Relaxed structures from a DFT study of CH3CH2O adsorbed on Ru(0001) precovered with 1.9 (Cp) per nm²

They can include metastable forms and reference structures, such as a clean host or a free molecule. Learned potentials proposed many of the starting structures, and made any amorphous part.

A slab (C17H20ORu100), relaxed in rev-vdW-DF2 with the first 50 atoms held:
138
Lattice="13.5531 0 0 -6.7765 11.7373 0 0 0 25" pbc="T T F"
Ru 0 1.565 6
Ru 2.711 1.565 6
Ru 5.421 1.565 6
Ru 8.132 1.565 6
Ru 10.842 1.565 6
Ru -1.355 3.912 6
Ru 1.355 3.912 6
Ru 4.066 3.912 6
Ru 6.777 3.912 6
Ru 9.487 3.912 6
Ru -2.711 6.26 6
Ru 0 6.26 6
Ru 2.711 6.26 6
Ru 5.421 6.26 6
Ru 8.132 6.26 6
Ru -4.066 8.607 6
Ru -1.355 8.607 6
Ru 1.355 8.607 6
Ru 4.066 8.607 6
Ru 6.776 8.607 6
Ru -5.421 10.955 6
Ru -2.711 10.955 6
Ru 0 10.955 6
Ru 2.711 10.955 6
Ru 5.421 10.955 6
Ru 1.355 0.782 8.138
Ru 4.066 0.782 8.138
Ru 6.777 0.782 8.138
Ru 9.487 0.782 8.138
Ru 12.198 0.782 8.138
Ru 0 3.13 8.138
Ru 2.711 3.13 8.138
Ru 5.421 3.13 8.138
Ru 8.132 3.13 8.138
Ru 10.843 3.13 8.138
Ru -1.355 5.477 8.138
Ru 1.355 5.477 8.138
Ru 4.066 5.477 8.138
Ru 6.777 5.477 8.138
Ru 9.487 5.477 8.138
Ru -2.711 7.825 8.138
Ru 0 7.825 8.138
Ru 2.711 7.825 8.138
Ru 5.421 7.825 8.138
Ru 8.132 7.825 8.138
Ru -4.066 10.172 8.138
Ru -1.355 10.172 8.138
Ru 1.355 10.172 8.138
Ru 4.066 10.172 8.138
Ru 6.777 10.172 8.138
Ru -0.007 1.564 10.282
Ru 2.706 1.566 10.255
Ru 5.417 1.554 10.283
Ru 8.132 1.563 10.28
Ru 10.843 1.557 10.254
Ru -1.36 3.916 10.261
Ru 1.352 3.918 10.279
Ru 4.058 3.905 10.266
Ru 6.785 3.911 10.273
Ru 9.493 3.911 10.276
Ru -2.706 6.255 10.286
Ru 0.001 6.263 10.268
Ru 2.711 6.266 10.299
Ru 5.422 6.268 10.265
Ru 8.132 6.262 10.293
Ru -4.061 8.614 10.286
Ru -1.349 8.604 10.263
Ru 1.35 8.605 10.262
Ru 4.061 8.602 10.262
Ru 6.785 8.611 10.256
Ru 2.712 10.949 10.28
Ru -5.423 10.957 10.28
Ru -2.71 10.951 10.263
Ru -0.001 10.951 10.28
Ru 5.426 10.952 10.283
Ru 1.326 0.785 12.331
Ru 6.826 0.79 12.324
Ru 9.454 0.783 12.326
Ru 12.203 0.767 12.329
Ru 0.02 3.134 12.349
Ru 2.691 3.127 12.322
Ru 8.153 3.099 12.328
Ru 5.428 3.159 12.337
Ru 4.062 5.419 12.333
Ru 1.365 5.494 12.328
Ru 9.455 5.505 12.327
Ru -2.701 7.803 12.32
Ru 0.002 7.827 12.325
Ru 5.431 7.828 12.347
Ru 8.151 7.803 12.333
Ru 1.336 10.171 12.321
Ru 6.791 10.192 12.336
Ru 4.073 0.801 12.361
Ru 10.824 3.125 12.392
Ru -1.352 5.486 12.437
Ru 6.784 5.458 12.358
Ru 2.699 7.827 12.446
Ru -4.074 10.155 12.378
Ru -1.345 10.16 12.439
Ru 4.058 10.191 12.366
O 5.424 4.632 13.908
C 5.115 9.34 14.444
C 4.267 0.422 14.483
C -1.506 2.688 14.463
C -0.231 3.397 14.482
C 10.964 3.64 14.523
C -0.555 4.83 14.541
C 3.575 7.574 14.545
C 5.015 7.891 14.468
C 3.795 9.921 14.515
C -3.617 10.061 14.514
C -1.494 11.091 14.54
C -3.804 11.494 14.457
C -1.979 4.986 14.562
C 2.84 8.803 14.565
C -2.161 9.823 14.558
H 6.026 9.882 14.724
H 2.042 0.252 14.751
H 11.949 1.642 14.769
H 0.146 5.579 14.911
H -0.49 11.259 14.932
H 4.41 1.378 14.991
H 0.647 2.987 14.985
H 10.004 3.417 14.99
H -2.494 5.849 14.985
H 3.197 6.635 14.951
H 5.78 7.278 14.951
H -1.727 8.912 14.969
H 1.832 8.907 14.968
H -4.333 9.388 14.989
H 3.588 10.891 14.97
H 6.87 2.81 15.283
C 5.404 4.402 15.32
H 4.537 3.752 15.541
H 7.55 4.436 15.56
C 6.701 3.774 15.792
H 5.235 5.371 15.823
H 6.669 3.603 16.879
